Relaxed crystal structures

MgIn2SnP4 (I-42m), relaxed in r2SCAN+rVV10:
{"group": "I-42m", "cell": {"a": 5.883, "c": 11.617}, "sites": [["Mg", "2a", 0, 0, 0], ["Sn", "2b", 0, 0, 0.5], ["In", "4d", 0, 0.5, 0.25], ["P", "8i", 0.2512, 0.2512, 0.1229]]}

MgGa2SiAs4 (P-42m), relaxed in r2SCAN+rVV10:
{"group": "P-42m", "cell": {"a": 5.733, "c": 5.568}, "sites": [["Mg", "1a", 0, 0, 0], ["Si", "1d", 0.5, 0.5, 0], ["Ga", "2f", 0.5, 0, 0.5], ["As", "4n", 0.2596, 0.2596, 0.2471]]}

MgHgZn2Te4 (I-42m), relaxed in r2SCAN+rVV10:
{"group": "I-42m", "cell": {"a": 6.243, "c": 12.704}, "sites": [["Mg", "2a", 0, 0, 0], ["Hg", "2b", 0, 0, 0.5], ["Zn", "4d", 0, 0.5, 0.25], ["Te", "8i", 0.2463, 0.2463, 0.1344]]}

MgGaAlSnAs4 (I-4), relaxed in r2SCAN+rVV10:
{"group": "I-4", "cell": {"a": 5.828, "c": 11.707}, "sites": [["Mg", "2a", 0, 0, 0], ["Sn", "2b", 0, 0, 0.5], ["Al", "2c", 0, 0.5, 0.25], ["Ga", "2d", 0, 0.5, 0.75], ["As", "8g", 0.2475, 0.2476, 0.1336]]}

MgAl2SnSb4 (I-42m), relaxed in r2SCAN+rVV10:
{"group": "I-42m", "cell": {"a": 6.318, "c": 12.659}, "sites": [["Mg", "2a", 0, 0, 0], ["Sn", "2b", 0, 0, 0.5], ["Al", "4d", 0, 0.5, 0.25], ["Sb", "8i", 0.2476, 0.2476, 0.1327]]}

MgZnSnSiAs4 (I-4), relaxed in r2SCAN+rVV10:
{"group": "I-4", "cell": {"a": 5.795, "c": 11.51}, "sites": [["Mg", "2a", 0, 0, 0], ["Sn", "2b", 0, 0, 0.5], ["Zn", "2c", 0, 0.5, 0.25], ["Si", "2d", 0, 0.5, 0.75], ["As", "8g", 0.2561, 0.2378, 0.1366]]}

MgGaAlSnAs4 (Pc), relaxed in r2SCAN+rVV10:
{"group": "Pn", "cell": {"a": 8.238, "b": 7.128, "c": 6.771, "beta": 89.97}, "sites": [["Mg", "2a", 0, 0.8375, 0], ["Ga", "2a", 0.5, 0.8234, -0.0007], ["Sn", "2a", 0.2518, 0.3369, 0], ["Al", "2a", 0.7487, 0.3347, -0.001], ["As", "2a", 0.0112, 0.848, 0.3841], ["As", "2a", 0.4896, 0.823, 0.3625], ["As", "2a", 0.2427, 0.3394, 0.3867], ["As", "2a", 0.7577, 0.3227, 0.3624]]}
